Relaxed structures from a DFT study of the etch step (*O)3Si(OH) + HF(g) → (*O)2SiF(OH) + *OH (HF breaking the Si-O back bond, with a neighbouring group of the surface as the proton's relay) on amorphous SiO2 with 1.4 free OH per nm²

They can include metastable forms, forms that only their symmetry keeps from distorting, and reference structures, such as a clean host or a free molecule. Many lattices were held, and may come from another functional. Learned potentials proposed many of the starting structures, and made any amorphous part.

A slab (1 F, 9 H, 58 O and 29 Si atoms), relaxed in r2SCAN+rVV10 with the first 34 atoms held:
97
Lattice="12.0481 0 0 -0.1842 12.0409 0 0 0 25" pbc="T T F"
H 6.495 8.504 6
H 1.397 2.37 6.221
H 5.891 4.253 6.189
H 11.44 11.547 6.235
O 0.269 11.591 6.618
O 0.771 2.226 6.933
O 8.161 3.645 7.092
H 10.633 4.226 7.212
Si 6.606 3.958 7.436
Si 6.571 8.685 7.449
Si 0.771 0.764 7.654
O 7.192 10.182 7.744
H 2.94 4.14 7.884
Si 9.444 3.98 8.027
O 5.941 2.668 8.148
O 7.549 7.546 8.092
O 5.076 8.57 8.086
O 2.237 0.405 8.21
O 6.488 5.182 8.481
O 9.145 0.083 8.704
O 11.695 0.874 8.784
O 9.067 5.368 8.81
O 3.884 10.753 8.875
O 9.703 2.679 8.951
Si 7.654 6.183 8.968
Si 7.948 10.878 9.001
Si 3.326 0.06 9.347
Si 10.2 1.178 9.301
Si 4.285 9.267 9.312
O 8.806 9.659 9.647
O 2.968 8.441 9.835
O 6.863 11.426 10.101
O 5.329 9.28 10.562
O 2.308 11.819 10.685
Si 3.082 4.286 9.362
O 3.191 5.883 9.486
O 4.476 1.13 9.639
Si 5.387 2.443 9.629
O 4.433 3.673 10.041
O 1.838 3.692 10.24
O 6.733 2.317 10.513
O 7.368 6.397 10.551
Si 2.902 7.02 10.566
O 10.389 1.079 10.881
O 1.424 6.741 11.182
Si 9.105 9.459 11.258
O 9.113 3.197 11.613
O 10.549 10.087 11.609
O 11.784 3.211 11.745
O 4.101 7.098 11.659
Si 7.045 11.538 11.705
Si 7.696 2.453 11.777
Si 1.35 3.352 11.755
O 8.998 7.937 11.783
Si 10.466 2.31 11.944
Si 7.698 6.971 12.041
Si 5.033 8.414 11.95
Si 1.982 0.303 12.142
O 7.957 10.277 12.077
O 8.155 0.847 12.176
O 2.033 1.949 12.238
O 0.26 11.914 12.416
O 6.436 7.888 12.525
O 5.724 11.829 12.586
O 1.673 4.654 12.735
Si 1.167 6.224 12.692
Si 11.24 10.787 12.907
O 6.841 3 12.979
O 4.213 9.37 12.954
O 7.942 5.836 13.157
O 11.682 6.264 13.248
O 2.761 11.65 13.247
O 10.345 1.643 13.376
O 1.893 7.384 13.592
O 0.131 9.613 13.556
Si 9.098 0.588 13.916
O 10.025 11.344 13.864
Si 3.549 10.429 13.98
Si 6.153 0.002 14.249
Si 1.173 8.659 14.351
O 7.552 11.64 14.378
Si 7.115 2.694 14.57
Si 11.161 6.733 14.726
O 5.952 1.527 14.825
O 8.497 1.866 14.817
F 9.474 4.424 14.833
Si 8.179 5.527 14.773
O 4.775 11.089 14.849
O 9.613 6.806 14.899
O 2.419 9.589 14.853
O 7.155 4.174 15.172
O 0.131 7.843 15.355
H 10.749 4.679 15.482
H 0.337 4.828 15.595
O 11.541 5.286 15.717
O 7.374 6.472 15.838
H 7.801 7.326 15.949

A slab (1 F, 9 H, 58 O and 29 Si atoms), relaxed in r2SCAN+rVV10 with the first 34 atoms held:
97
Lattice="12.0481 0 0 -0.1842 12.0409 0 0 0 25" pbc="T T F"
H 6.495 8.504 6
H 1.397 2.37 6.221
H 5.891 4.253 6.189
H 11.44 11.547 6.235
O 0.269 11.591 6.618
O 0.771 2.226 6.933
O 8.161 3.645 7.092
H 10.633 4.226 7.212
Si 6.606 3.958 7.436
Si 6.571 8.685 7.449
Si 0.771 0.764 7.654
O 7.192 10.182 7.744
H 2.94 4.14 7.884
Si 9.444 3.98 8.027
O 5.941 2.668 8.148
O 7.549 7.546 8.092
O 5.076 8.57 8.086
O 2.237 0.405 8.21
O 6.488 5.182 8.481
O 9.145 0.083 8.704
O 11.695 0.874 8.784
O 9.067 5.368 8.81
O 3.884 10.753 8.875
O 9.703 2.679 8.951
Si 7.654 6.183 8.968
Si 7.948 10.878 9.001
Si 3.326 0.06 9.347
Si 10.2 1.178 9.301
Si 4.285 9.267 9.312
O 8.806 9.659 9.647
O 2.968 8.441 9.835
O 6.863 11.426 10.101
O 5.329 9.28 10.562
O 2.308 11.819 10.685
Si 3.059 4.292 9.369
O 3.13 5.888 9.508
O 4.472 1.135 9.64
Si 5.375 2.453 9.625
O 4.424 3.685 10.034
O 1.827 3.686 10.25
O 6.721 2.324 10.513
O 7.323 6.397 10.539
Si 2.869 7.031 10.592
O 10.392 1.088 10.884
O 1.406 6.779 11.254
Si 9.126 9.434 11.259
O 9.101 3.198 11.626
O 10.576 10.03 11.637
O 4.101 7.095 11.654
O 8.974 7.901 11.749
Si 7.07 11.516 11.699
Si 7.694 2.433 11.768
O 11.773 3.232 11.756
Si 1.341 3.375 11.775
Si 10.466 2.319 11.948
Si 5.014 8.42 11.943
Si 7.652 6.982 12.019
Si 1.995 0.313 12.148
O 7.991 10.269 12.076
O 8.157 0.838 12.168
O 2.015 1.96 12.245
O 0.286 11.884 12.429
O 6.42 7.914 12.532
O 5.756 11.777 12.596
O 1.667 4.677 12.748
Si 1.189 6.263 12.785
O 4.188 9.388 12.921
Si 11.28 10.743 12.929
O 6.828 2.965 12.98
O 7.789 5.788 13.108
O 2.816 11.699 13.248
O 10.345 1.654 13.384
O 11.754 6.338 13.453
O 1.997 7.424 13.621
O 0.202 9.591 13.577
Si 9.136 0.577 13.923
O 10.065 11.344 13.864
Si 3.591 10.46 13.968
Si 6.013 11.966 14.249
Si 1.296 8.7 14.398
O 7.603 11.63 14.388
Si 7.054 2.589 14.555
F 9.348 4.66 14.746
Si 7.863 5.345 14.678
O 5.924 1.439 14.825
O 8.486 1.876 14.811
Si 11.183 7.091 14.816
O 9.748 7.619 14.795
O 2.501 9.662 14.892
O 4.838 11.025 14.86
O 6.952 4.075 15.191
H 8.4 7.195 15.527
O 0.366 7.936 15.5
H 10.524 5.056 15.691
O 7.679 6.52 15.73
O 11.224 5.702 15.985
H 0.021 5.255 16.129

A slab (1 F, 9 H, 58 O and 29 Si atoms), relaxed in r2SCAN+rVV10 with the first 34 atoms held:
97
Lattice="12.0481 0 0 -0.1842 12.0409 0 0 0 25" pbc="T T F"
H 6.495 8.504 6
H 1.397 2.37 6.221
H 5.891 4.253 6.189
H 11.44 11.547 6.235
O 0.269 11.591 6.618
O 0.771 2.226 6.933
O 8.161 3.645 7.092
H 10.633 4.226 7.212
Si 6.606 3.958 7.436
Si 6.571 8.685 7.449
Si 0.771 0.764 7.654
O 7.192 10.182 7.744
H 2.94 4.14 7.884
Si 9.444 3.98 8.027
O 5.941 2.668 8.148
O 7.549 7.546 8.092
O 5.076 8.57 8.086
O 2.237 0.405 8.21
O 6.488 5.182 8.481
O 9.145 0.083 8.704
O 11.695 0.874 8.784
O 9.067 5.368 8.81
O 3.884 10.753 8.875
O 9.703 2.679 8.951
Si 7.654 6.183 8.968
Si 7.948 10.878 9.001
Si 3.326 0.06 9.347
Si 10.2 1.178 9.301
Si 4.285 9.267 9.312
O 8.806 9.659 9.647
O 2.968 8.441 9.835
O 6.863 11.426 10.101
O 5.329 9.28 10.562
O 2.308 11.819 10.685
Si 3.055 4.292 9.369
O 3.125 5.888 9.511
O 4.472 1.136 9.64
Si 5.373 2.455 9.625
O 4.421 3.687 10.033
O 1.823 3.683 10.249
O 6.714 2.332 10.523
O 7.321 6.397 10.539
Si 2.867 7.033 10.595
O 10.391 1.084 10.883
O 1.407 6.786 11.263
Si 9.127 9.434 11.259
O 9.102 3.195 11.624
O 10.578 10.028 11.639
O 4.101 7.095 11.654
O 8.973 7.901 11.749
Si 7.07 11.516 11.698
Si 7.695 2.432 11.771
O 11.772 3.227 11.757
Si 1.34 3.374 11.776
Si 10.467 2.315 11.947
Si 5.012 8.421 11.943
Si 7.649 6.986 12.017
Si 1.996 0.314 12.148
O 7.992 10.27 12.075
O 8.155 0.837 12.166
O 2.017 1.959 12.243
O 0.287 11.884 12.428
O 6.419 7.918 12.533
O 5.756 11.774 12.598
O 1.666 4.677 12.743
Si 1.191 6.26 12.792
O 4.186 9.389 12.921
Si 11.286 10.739 12.929
O 6.848 2.965 12.996
O 7.782 5.795 13.112
O 2.817 11.699 13.249
O 10.342 1.644 13.38
O 11.743 6.349 13.437
O 1.997 7.417 13.634
O 0.216 9.589 13.567
Si 9.145 0.565 13.93
O 10.075 11.335 13.873
Si 3.592 10.461 13.969
Si 6.018 11.961 14.25
Si 1.304 8.7 14.402
O 7.608 11.619 14.386
Si 7.074 2.577 14.567
F 9.385 4.625 14.661
Si 7.9 5.321 14.667
O 5.938 1.434 14.832
O 8.5 1.857 14.831
Si 11.188 7.114 14.787
O 9.768 7.691 14.779
O 2.507 9.662 14.898
O 4.841 11.023 14.861
O 6.99 4.065 15.208
H 8.513 7.174 15.482
O 0.357 7.955 15.503
H 10.526 5.064 15.625
O 7.812 6.481 15.747
O 11.252 5.683 15.919
H 11.102 5.929 16.844

A slab (1 F, 9 H, 58 O and 29 Si atoms), relaxed in r2SCAN+rVV10 with the first 34 atoms held:
97
Lattice="12.0481 0 0 -0.1842 12.0409 0 0 0 25" pbc="T T F"
H 6.495 8.504 6
H 1.397 2.37 6.221
H 5.891 4.253 6.189
H 11.44 11.547 6.235
O 0.269 11.591 6.618
O 0.771 2.226 6.933
O 8.161 3.645 7.092
H 10.633 4.226 7.212
Si 6.606 3.958 7.436
Si 6.571 8.685 7.449
Si 0.771 0.764 7.654
O 7.192 10.182 7.744
H 2.94 4.14 7.884
Si 9.444 3.98 8.027
O 5.941 2.668 8.148
O 7.549 7.546 8.092
O 5.076 8.57 8.086
O 2.237 0.405 8.21
O 6.488 5.182 8.481
O 9.145 0.083 8.704
O 11.695 0.874 8.784
O 9.067 5.368 8.81
O 3.884 10.753 8.875
O 9.703 2.679 8.951
Si 7.654 6.183 8.968
Si 7.948 10.878 9.001
Si 3.326 0.06 9.347
Si 10.2 1.178 9.301
Si 4.285 9.267 9.312
O 8.806 9.659 9.647
O 2.968 8.441 9.835
O 6.863 11.426 10.101
O 5.329 9.28 10.562
O 2.308 11.819 10.685
Si 3.049 4.293 9.371
O 3.1 5.888 9.527
O 4.472 1.138 9.641
Si 5.372 2.459 9.626
O 4.422 3.694 10.029
O 1.822 3.665 10.241
O 6.717 2.342 10.519
O 7.311 6.412 10.533
Si 2.846 7.037 10.609
O 10.399 1.093 10.882
O 1.393 6.789 11.297
Si 9.132 9.445 11.261
O 9.11 3.201 11.627
O 4.097 7.102 11.656
O 10.581 10.028 11.657
Si 7.074 11.529 11.697
Si 7.702 2.439 11.767
O 11.783 3.237 11.765
Si 1.353 3.376 11.778
O 8.965 7.914 11.766
Si 10.478 2.323 11.95
Si 5.004 8.427 11.941
Si 7.64 6.996 12.004
O 7.992 10.277 12.076
Si 2.002 0.315 12.15
O 8.158 0.845 12.156
O 2.021 1.956 12.243
O 0.299 11.869 12.442
O 6.41 7.92 12.551
O 5.763 11.785 12.6
O 1.72 4.673 12.732
Si 1.218 6.25 12.838
O 4.202 9.4 12.929
O 6.85 2.976 12.988
Si 11.296 10.731 12.954
O 7.768 5.807 13.098
O 2.841 11.716 13.243
O 10.355 1.637 13.374
O 11.828 6.275 13.594
O 2.03 7.442 13.629
O 0.202 9.583 13.616
Si 9.16 0.576 13.939
O 10.077 11.333 13.889
Si 3.601 10.477 13.971
Si 6.026 11.977 14.249
Si 1.316 8.701 14.425
O 7.616 11.63 14.391
Si 7.082 2.592 14.56
Si 7.846 5.361 14.662
O 5.945 1.448 14.829
O 8.508 1.876 14.817
F 9.333 4.885 14.88
O 9.989 7.575 14.892
O 2.519 9.685 14.894
O 4.86 11.027 14.863
Si 11.411 6.839 15.097
O 6.971 4.08 15.196
H 6.951 7.319 15.263
O 7.486 6.61 15.635
H 9.312 7.479 15.572
O 0.483 7.95 15.589
O 11.428 5.68 16.229
H 0.06 5.788 16.898

A slab (1 F, 9 H, 58 O and 29 Si atoms), relaxed in r2SCAN+rVV10 with the first 34 atoms held:
97
Lattice="12.0481 0 0 -0.1842 12.0409 0 0 0 25" pbc="T T F"
H 6.495 8.504 6
H 1.397 2.37 6.221
H 5.891 4.253 6.189
H 11.44 11.547 6.235
O 0.269 11.591 6.618
O 0.771 2.226 6.933
O 8.161 3.645 7.092
H 10.633 4.226 7.212
Si 6.606 3.958 7.436
Si 6.571 8.685 7.449
Si 0.771 0.764 7.654
O 7.192 10.182 7.744
H 2.94 4.14 7.884
Si 9.444 3.98 8.027
O 5.941 2.668 8.148
O 7.549 7.546 8.092
O 5.076 8.57 8.086
O 2.237 0.405 8.21
O 6.488 5.182 8.481
O 9.145 0.083 8.704
O 11.695 0.874 8.784
O 9.067 5.368 8.81
O 3.884 10.753 8.875
O 9.703 2.679 8.951
Si 7.654 6.183 8.968
Si 7.948 10.878 9.001
Si 3.326 0.06 9.347
Si 10.2 1.178 9.301
Si 4.285 9.267 9.312
O 8.806 9.659 9.647
O 2.968 8.441 9.835
O 6.863 11.426 10.101
O 5.329 9.28 10.562
O 2.308 11.819 10.685
Si 2.982 4.293 9.355
O 3.067 5.886 9.522
Si 5.342 2.504 9.634
O 4.484 1.142 9.652
O 4.34 3.7 10.008
O 1.749 3.636 10.203
O 6.6 2.633 10.642
O 7.39 6.405 10.552
Si 2.864 7.041 10.605
O 10.46 1.072 10.87
O 1.407 6.798 11.281
Si 9.111 9.526 11.276
O 9.171 3.242 11.546
O 4.099 7.12 11.667
O 10.529 10.164 11.72
Si 7.069 11.62 11.684
Si 7.734 2.515 11.761
Si 1.373 3.319 11.762
O 9.017 7.994 11.787
O 8.118 0.935 11.877
Si 10.46 2.294 11.922
O 11.812 3.158 11.874
Si 7.736 7.01 12.012
Si 5.048 8.421 11.956
O 7.955 10.335 12.087
Si 2.03 0.292 12.163
O 2.096 1.932 12.231
O 6.456 7.876 12.526
O 0.311 11.914 12.495
O 5.788 11.919 12.641
O 1.786 4.623 12.678
Si 1.211 6.162 12.765
O 4.307 9.387 13.009
Si 11.336 10.758 13.007
O 8.063 5.894 13.141
O 7.206 2.982 13.187
O 10.226 1.594 13.34
O 2.824 11.639 13.258
O 11.742 6.093 13.352
O 0.221 9.553 13.558
O 1.937 7.3 13.695
Si 3.606 10.434 14.026
O 10.248 11.323 14.134
Si 9.324 0.52 14.218
Si 6.254 0.076 14.278
O 7.689 11.706 14.32
Si 1.2 8.58 14.421
Si 7.522 2.647 14.748
Si 8.236 5.687 14.762
Si 11.384 6.367 14.933
O 2.466 9.559 14.868
O 4.853 11.165 14.865
O 6.246 1.574 14.98
O 9.787 6.135 15.103
O 8.812 1.747 15.233
O 7.836 4.168 15.277
O 0.071 7.784 15.357
H 7.295 7.579 15.52
O 7.226 6.625 15.599
O 0.085 5.274 15.902
H 11.693 4.436 16.066
H 1.239 5.81 17.043
F 1.871 6.154 17.646

A slab (1 F, 9 H, 58 O and 29 Si atoms), relaxed in r2SCAN+rVV10 with the first 34 atoms held:
97
Lattice="12.0481 0 0 -0.1842 12.0409 0 0 0 25" pbc="T T F"
H 6.495 8.504 6
H 1.397 2.37 6.221
H 5.891 4.253 6.189
H 11.44 11.547 6.235
O 0.269 11.591 6.618
O 0.771 2.226 6.933
O 8.161 3.645 7.092
H 10.633 4.226 7.212
Si 6.606 3.958 7.436
Si 6.571 8.685 7.449
Si 0.771 0.764 7.654
O 7.192 10.182 7.744
H 2.94 4.14 7.884
Si 9.444 3.98 8.027
O 5.941 2.668 8.148
O 7.549 7.546 8.092
O 5.076 8.57 8.086
O 2.237 0.405 8.21
O 6.488 5.182 8.481
O 9.145 0.083 8.704
O 11.695 0.874 8.784
O 9.067 5.368 8.81
O 3.884 10.753 8.875
O 9.703 2.679 8.951
Si 7.654 6.183 8.968
Si 7.948 10.878 9.001
Si 3.326 0.06 9.347
Si 10.2 1.178 9.301
Si 4.285 9.267 9.312
O 8.806 9.659 9.647
O 2.968 8.441 9.835
O 6.863 11.426 10.101
O 5.329 9.28 10.562
O 2.308 11.819 10.685
Si 2.971 4.29 9.357
O 3.067 5.884 9.519
Si 5.338 2.508 9.634
O 4.487 1.14 9.651
O 4.33 3.698 10.005
O 1.74 3.646 10.214
O 6.587 2.658 10.649
O 7.394 6.405 10.554
Si 2.867 7.04 10.599
O 10.458 1.072 10.869
O 1.405 6.817 11.268
Si 9.109 9.532 11.278
O 9.167 3.249 11.538
O 4.099 7.119 11.666
O 10.524 10.171 11.732
Si 7.066 11.625 11.682
Si 7.731 2.523 11.758
Si 1.361 3.317 11.777
O 9.018 7.999 11.789
O 8.103 0.943 11.85
Si 10.452 2.296 11.921
O 11.801 3.162 11.861
Si 7.743 7.009 12.012
Si 5.052 8.418 11.954
O 7.95 10.339 12.088
Si 2.03 0.297 12.164
O 2.102 1.932 12.215
O 6.457 7.869 12.529
O 0.316 11.907 12.5
O 5.788 11.919 12.646
O 1.778 4.638 12.672
Si 1.204 6.171 12.742
O 4.316 9.381 13.016
Si 11.334 10.766 13.017
O 8.08 5.899 13.147
O 7.221 2.978 13.197
O 10.187 1.585 13.325
O 11.728 6.129 13.318
O 2.828 11.635 13.254
O 0.207 9.545 13.571
O 1.935 7.295 13.693
Si 3.613 10.438 14.021
Si 9.334 0.521 14.24
O 10.257 11.324 14.156
Si 6.261 0.08 14.28
O 7.695 11.71 14.321
Si 1.203 8.581 14.413
Si 7.54 2.643 14.756
F 0.567 2.766 14.78
Si 8.26 5.681 14.765
Si 11.4 6.358 14.907
O 2.472 9.553 14.867
O 4.858 11.165 14.868
O 6.254 1.576 14.988
O 9.811 6.134 15.108
H 0.36 3.604 15.164
O 8.818 1.74 15.26
O 7.847 4.168 15.285
H 7.275 7.575 15.431
O 0.101 7.766 15.382
O 7.253 6.631 15.603
O 0.081 5.158 15.774
H 0.785 5.429 16.368

A slab (1 F, 9 H, 58 O and 29 Si atoms), relaxed in r2SCAN+rVV10 with the first 34 atoms held:
97
Lattice="12.0481 0 0 -0.1842 12.0409 0 0 0 25" pbc="T T F"
H 6.495 8.504 6
H 1.397 2.37 6.221
H 5.891 4.253 6.189
H 11.44 11.547 6.235
O 0.269 11.591 6.618
O 0.771 2.226 6.933
O 8.161 3.645 7.092
H 10.633 4.226 7.212
Si 6.606 3.958 7.436
Si 6.571 8.685 7.449
Si 0.771 0.764 7.654
O 7.192 10.182 7.744
H 2.94 4.14 7.884
Si 9.444 3.98 8.027
O 5.941 2.668 8.148
O 7.549 7.546 8.092
O 5.076 8.57 8.086
O 2.237 0.405 8.21
O 6.488 5.182 8.481
O 9.145 0.083 8.704
O 11.695 0.874 8.784
O 9.067 5.368 8.81
O 3.884 10.753 8.875
O 9.703 2.679 8.951
Si 7.654 6.183 8.968
Si 7.948 10.878 9.001
Si 3.326 0.06 9.347
Si 10.2 1.178 9.301
Si 4.285 9.267 9.312
O 8.806 9.659 9.647
O 2.968 8.441 9.835
O 6.863 11.426 10.101
O 5.329 9.28 10.562
O 2.308 11.819 10.685
Si 2.971 4.29 9.357
O 3.067 5.885 9.518
Si 5.338 2.508 9.634
O 4.487 1.14 9.651
O 4.33 3.698 10.005
O 1.74 3.647 10.215
O 6.587 2.659 10.65
O 7.393 6.405 10.554
Si 2.867 7.04 10.599
O 10.459 1.072 10.869
O 1.405 6.815 11.268
Si 9.109 9.532 11.278
O 9.167 3.25 11.537
O 4.099 7.119 11.666
O 10.524 10.17 11.733
Si 7.067 11.626 11.682
O 8.103 0.944 11.849
Si 7.732 2.523 11.758
Si 1.361 3.317 11.778
O 9.018 8 11.788
Si 10.452 2.297 11.921
O 11.801 3.162 11.861
Si 7.743 7.009 12.012
Si 5.052 8.418 11.954
O 7.95 10.339 12.087
Si 2.03 0.297 12.164
O 2.101 1.932 12.216
O 6.457 7.869 12.53
O 0.317 11.906 12.499
O 5.788 11.92 12.646
O 1.778 4.638 12.674
Si 1.203 6.17 12.743
O 4.316 9.38 13.016
Si 11.333 10.766 13.017
O 8.079 5.899 13.146
O 7.223 2.978 13.197
O 10.185 1.587 13.325
O 11.728 6.129 13.319
O 2.828 11.635 13.253
O 0.206 9.545 13.573
O 1.935 7.296 13.692
Si 3.614 10.438 14.021
Si 9.335 0.523 14.24
O 10.258 11.327 14.156
Si 6.261 0.081 14.28
O 7.695 11.712 14.32
Si 1.202 8.581 14.413
Si 7.54 2.644 14.757
F 0.553 2.76 14.791
Si 8.258 5.681 14.764
Si 11.399 6.357 14.909
O 2.473 9.553 14.867
O 4.858 11.165 14.868
O 6.254 1.577 14.988
O 9.81 6.131 15.108
H 0.35 3.601 15.172
O 8.818 1.741 15.262
O 7.847 4.169 15.287
H 7.227 7.567 15.383
O 0.102 7.764 15.383
O 7.25 6.632 15.599
O 0.078 5.158 15.778
H 0.798 5.431 16.354

A slab (1 F, 9 H, 58 O and 29 Si atoms), relaxed in r2SCAN+rVV10 with the first 34 atoms held:
97
Lattice="12.0481 0 0 -0.1842 12.0409 0 0 0 25" pbc="T T F"
H 6.495 8.504 6
H 1.397 2.37 6.221
H 5.891 4.253 6.189
H 11.44 11.547 6.235
O 0.269 11.591 6.618
O 0.771 2.226 6.933
O 8.161 3.645 7.092
H 10.633 4.226 7.212
Si 6.606 3.958 7.436
Si 6.571 8.685 7.449
Si 0.771 0.764 7.654
O 7.192 10.182 7.744
H 2.94 4.14 7.884
Si 9.444 3.98 8.027
O 5.941 2.668 8.148
O 7.549 7.546 8.092
O 5.076 8.57 8.086
O 2.237 0.405 8.21
O 6.488 5.182 8.481
O 9.145 0.083 8.704
O 11.695 0.874 8.784
O 9.067 5.368 8.81
O 3.884 10.753 8.875
O 9.703 2.679 8.951
Si 7.654 6.183 8.968
Si 7.948 10.878 9.001
Si 3.326 0.06 9.347
Si 10.2 1.178 9.301
Si 4.285 9.267 9.312
O 8.806 9.659 9.647
O 2.968 8.441 9.835
O 6.863 11.426 10.101
O 5.329 9.28 10.562
O 2.308 11.819 10.685
Si 3.053 4.29 9.368
O 3.135 5.886 9.524
O 4.475 1.135 9.638
Si 5.372 2.457 9.627
O 4.42 3.689 10.032
O 1.82 3.666 10.232
O 6.703 2.355 10.541
O 7.317 6.406 10.536
Si 2.857 7.033 10.6
O 10.387 1.076 10.882
O 1.397 6.779 11.253
Si 9.126 9.446 11.26
O 9.113 3.198 11.614
O 4.099 7.101 11.673
O 10.571 10.037 11.65
Si 7.067 11.532 11.7
Si 7.7 2.448 11.78
O 11.779 3.215 11.751
Si 1.348 3.362 11.767
O 8.969 7.911 11.751
Si 10.47 2.309 11.941
Si 5.004 8.447 11.947
Si 7.649 6.997 12.007
O 7.987 10.279 12.075
Si 1.989 0.305 12.151
O 8.144 0.853 12.164
O 2.023 1.949 12.236
O 0.277 11.882 12.427
O 6.41 7.928 12.529
O 5.751 11.782 12.6
O 1.693 4.668 12.713
Si 1.169 6.236 12.782
O 4.18 9.394 12.936
Si 11.283 10.738 12.947
O 6.884 2.998 13.021
O 7.741 5.821 13.13
H 4.851 5.93 13.294
O 2.793 11.681 13.258
O 10.339 1.641 13.374
O 11.726 6.282 13.416
O 1.965 7.401 13.62
O 0.187 9.591 13.603
O 10.071 11.334 13.895
Si 9.152 0.57 13.955
Si 3.558 10.448 13.996
O 5.215 5.469 14.059
Si 6.006 11.979 14.253
Si 6.779 5.484 14.425
Si 1.245 8.653 14.421
O 7.602 11.633 14.388
Si 7.121 2.601 14.594
O 9.811 7.541 14.638
O 5.97 1.457 14.832
O 8.536 1.866 14.866
Si 11.23 6.814 14.907
O 2.471 9.622 14.897
O 4.818 11.044 14.86
O 7.079 4.087 15.24
H 9.14 7.544 15.327
F 7.128 6.608 15.492
O 0.305 7.868 15.491
H 10.611 4.844 15.791
O 11.165 5.605 15.979

A slab (1 F, 9 H, 58 O and 29 Si atoms), relaxed in r2SCAN+rVV10 with the first 34 atoms held:
97
Lattice="12.0481 0 0 -0.1842 12.0409 0 0 0 25" pbc="T T F"
H 6.495 8.504 6
H 1.397 2.37 6.221
H 5.891 4.253 6.189
H 11.44 11.547 6.235
O 0.269 11.591 6.618
O 0.771 2.226 6.933
O 8.161 3.645 7.092
H 10.633 4.226 7.212
Si 6.606 3.958 7.436
Si 6.571 8.685 7.449
Si 0.771 0.764 7.654
O 7.192 10.182 7.744
H 2.94 4.14 7.884
Si 9.444 3.98 8.027
O 5.941 2.668 8.148
O 7.549 7.546 8.092
O 5.076 8.57 8.086
O 2.237 0.405 8.21
O 6.488 5.182 8.481
O 9.145 0.083 8.704
O 11.695 0.874 8.784
O 9.067 5.368 8.81
O 3.884 10.753 8.875
O 9.703 2.679 8.951
Si 7.654 6.183 8.968
Si 7.948 10.878 9.001
Si 3.326 0.06 9.347
Si 10.2 1.178 9.301
Si 4.285 9.267 9.312
O 8.806 9.659 9.647
O 2.968 8.441 9.835
O 6.863 11.426 10.101
O 5.329 9.28 10.562
O 2.308 11.819 10.685
Si 3.049 4.292 9.369
O 3.127 5.887 9.528
O 4.474 1.136 9.637
Si 5.371 2.46 9.628
O 4.416 3.691 10.03
O 1.817 3.671 10.237
O 6.696 2.366 10.549
O 7.317 6.402 10.536
Si 2.855 7.035 10.604
O 10.389 1.075 10.88
O 1.397 6.786 11.266
Si 9.127 9.447 11.26
O 9.113 3.197 11.612
O 4.1 7.103 11.674
O 8.971 7.911 11.747
O 10.573 10.038 11.652
Si 7.069 11.533 11.7
Si 7.701 2.448 11.783
O 11.777 3.213 11.753
Si 1.343 3.364 11.77
Si 10.468 2.306 11.942
Si 5.007 8.447 11.946
Si 7.653 6.996 12.006
O 7.988 10.279 12.074
Si 1.991 0.306 12.151
O 8.141 0.853 12.156
O 2.022 1.951 12.238
O 0.282 11.877 12.432
O 6.412 7.925 12.529
O 5.754 11.781 12.602
O 1.685 4.669 12.722
Si 1.172 6.241 12.794
O 4.186 9.397 12.936
Si 11.288 10.733 12.949
O 6.899 3 13.033
O 7.758 5.825 13.135
H 4.891 5.97 13.35
O 2.801 11.687 13.257
O 10.341 1.626 13.369
O 11.738 6.297 13.447
O 1.983 7.397 13.632
O 0.198 9.581 13.592
O 10.083 11.324 13.908
Si 9.164 0.559 13.966
Si 3.57 10.456 13.993
O 5.25 5.515 14.12
Si 6.017 11.979 14.254
Si 6.824 5.484 14.449
Si 1.263 8.659 14.418
O 7.61 11.622 14.383
Si 7.143 2.597 14.605
O 9.821 7.643 14.644
O 5.985 1.455 14.839
O 8.549 1.848 14.877
Si 11.208 6.868 14.912
O 2.483 9.631 14.897
O 4.827 11.046 14.863
H 9.074 7.471 15.227
O 7.096 4.08 15.254
F 7.226 6.601 15.51
O 0.325 7.884 15.5
O 10.945 5.665 15.96
H 11.67 5.332 16.492
